Relaxed surfaces of Fe3Ir4 (I4/mmm)

Miller indices refer to the conventional cell with roughly a = 2.7 Å, c = 25.4 Å. A slab's termination, or an adsorbate's site, needn't be the most stable one. Unless it was free, the lattice is the bulk crystal's, which may come from another functional.

A (107) slab with F added as an adsorbate (FFe36Ir48, net moment 39.5 μB), relaxed in r2SCAN with the first 42 atoms held:
85
Lattice="8.3143 0 0 -1.3857 15.5847 0 0 0 21.0657" pbc="T T F"
Fe 1.386 14.112 5.905
Fe 4.157 14.112 5.905
Fe 6.929 14.112 5.905
Ir 1.386 0.693 6.031
Ir 4.157 0.693 6.031
Ir 6.929 0.693 6.031
Fe 1.386 5.222 6.008
Fe 4.157 5.222 6.008
Fe 6.929 5.222 6.008
Fe 0 11.97 6.043
Fe 2.771 11.97 6.043
Fe 5.543 11.97 6.043
Ir 0 3.006 6.093
Ir 2.771 3.006 6.093
Ir 5.543 3.006 6.093
Ir 0 7.422 6.131
Ir 2.771 7.422 6.131
Ir 5.543 7.422 6.131
Ir 1.386 9.793 6.193
Ir 4.157 9.793 6.193
Ir 6.929 9.793 6.193
Fe 1.386 12.331 8.131
Fe 4.157 12.331 8.131
Fe 6.929 12.331 8.131
Ir 0 14.492 8.079
Ir 2.771 14.492 8.079
Ir 5.543 14.492 8.079
Ir 0 1.278 8.194
Ir 2.771 1.278 8.194
Ir 5.543 1.278 8.194
Fe 1.386 3.51 8.198
Fe 4.157 3.51 8.198
Fe 6.929 3.51 8.198
Ir 0 5.742 8.203
Ir 2.771 5.742 8.203
Ir 5.543 5.742 8.203
Ir 1.386 8.112 8.317
Ir 4.157 8.112 8.317
Ir 6.929 8.112 8.317
Fe 0 10.273 8.265
Fe 2.771 10.273 8.265
Fe 5.543 10.273 8.265
Ir -0.002 12.817 10.21
Ir 2.772 12.817 10.209
Ir 5.544 12.803 10.215
Ir -0.009 4.08 10.286
Ir 2.782 4.079 10.285
Ir 5.544 4.081 10.297
Fe 1.386 10.642 10.346
Fe 4.156 10.627 10.321
Fe 6.93 10.626 10.321
Fe 1.386 1.804 10.385
Fe 4.161 1.803 10.379
Fe 6.927 1.805 10.38
Ir 1.384 15.205 10.369
Ir 4.157 15.207 10.366
Ir 6.928 15.208 10.366
Fe 0.021 8.572 10.544
Fe 2.751 8.572 10.544
Fe 5.543 8.559 10.485
Ir 1.386 6.42 10.598
Ir 4.142 6.443 10.573
Ir 6.945 6.444 10.574
Ir -0.038 11.131 12.392
Ir 2.809 11.129 12.393
Ir 5.544 11.144 12.381
Ir 1.386 13.472 12.417
Ir 4.157 13.484 12.418
Ir 6.928 13.487 12.418
Ir -0.011 2.279 12.475
Ir 2.787 2.278 12.474
Ir 5.542 2.298 12.467
Ir 1.388 4.512 12.485
Ir 4.145 4.573 12.513
Ir 6.942 4.573 12.513
Fe 1.387 0.073 12.575
Fe 4.159 0.072 12.568
Fe 6.927 0.079 12.571
Fe 4.205 8.94 12.552
Fe 6.881 8.939 12.551
Fe 5.543 6.761 12.709
Fe 1.385 9.091 12.686
Fe -0.057 6.725 12.774
Fe 2.83 6.727 12.772
F 1.387 7.547 14.006

A (107) slab with F added as an adsorbate (FFe36Ir48, net moment 39.2 μB), relaxed in r2SCAN with the first 42 atoms held:
85
Lattice="8.3143 0 0 -1.3857 15.5847 0 0 0 21.0657" pbc="T T F"
Fe 1.386 14.112 5.905
Fe 4.157 14.112 5.905
Fe 6.929 14.112 5.905
Ir 1.386 0.693 6.031
Ir 4.157 0.693 6.031
Ir 6.929 0.693 6.031
Fe 1.386 5.222 6.008
Fe 4.157 5.222 6.008
Fe 6.929 5.222 6.008
Fe 0 11.97 6.043
Fe 2.771 11.97 6.043
Fe 5.543 11.97 6.043
Ir 0 3.006 6.093
Ir 2.771 3.006 6.093
Ir 5.543 3.006 6.093
Ir 0 7.422 6.131
Ir 2.771 7.422 6.131
Ir 5.543 7.422 6.131
Ir 1.386 9.793 6.193
Ir 4.157 9.793 6.193
Ir 6.929 9.793 6.193
Fe 1.386 12.331 8.131
Fe 4.157 12.331 8.131
Fe 6.929 12.331 8.131
Ir 0 14.492 8.079
Ir 2.771 14.492 8.079
Ir 5.543 14.492 8.079
Ir 0 1.278 8.194
Ir 2.771 1.278 8.194
Ir 5.543 1.278 8.194
Fe 1.386 3.51 8.198
Fe 4.157 3.51 8.198
Fe 6.929 3.51 8.198
Ir 0 5.742 8.203
Ir 2.771 5.742 8.203
Ir 5.543 5.742 8.203
Ir 1.386 8.112 8.317
Ir 4.157 8.112 8.317
Ir 6.929 8.112 8.317
Fe 0 10.273 8.265
Fe 2.771 10.273 8.265
Fe 5.543 10.273 8.265
Ir 0 12.807 10.21
Ir 2.772 12.811 10.211
Ir 5.543 12.809 10.211
Ir 0 4.084 10.299
Ir 2.771 4.081 10.294
Ir 5.547 4.081 10.294
Fe 1.385 10.629 10.336
Fe 4.157 10.637 10.335
Fe 6.93 10.628 10.336
Fe 1.385 1.809 10.384
Fe 4.158 1.808 10.381
Fe 6.93 1.808 10.383
Ir 1.386 15.213 10.364
Ir 4.157 15.205 10.366
Ir 6.926 15.212 10.364
Ir 4.157 6.449 10.541
Fe 0 8.578 10.544
Fe 2.765 8.58 10.519
Fe 5.55 8.581 10.519
Ir 1.38 6.445 10.564
Ir 6.936 6.446 10.563
Ir 2.768 11.114 12.391
Ir 5.546 11.116 12.39
Ir 0 11.195 12.375
Ir 1.395 13.49 12.415
Ir 4.157 13.475 12.415
Ir 6.917 13.49 12.415
Ir 0.001 2.308 12.474
Ir 2.771 2.301 12.47
Ir 5.546 2.304 12.469
Ir 1.399 4.583 12.507
Ir 4.157 4.578 12.501
Ir 6.918 4.584 12.507
Fe 1.386 0.085 12.565
Fe 4.159 0.084 12.566
Fe 6.929 0.087 12.564
Fe 4.157 8.932 12.58
Fe 2.79 6.759 12.687
Fe 5.525 6.759 12.685
Fe 1.42 8.948 12.663
Fe 6.893 8.946 12.664
Fe 0.001 6.731 12.775
F -0.002 8.312 14.057
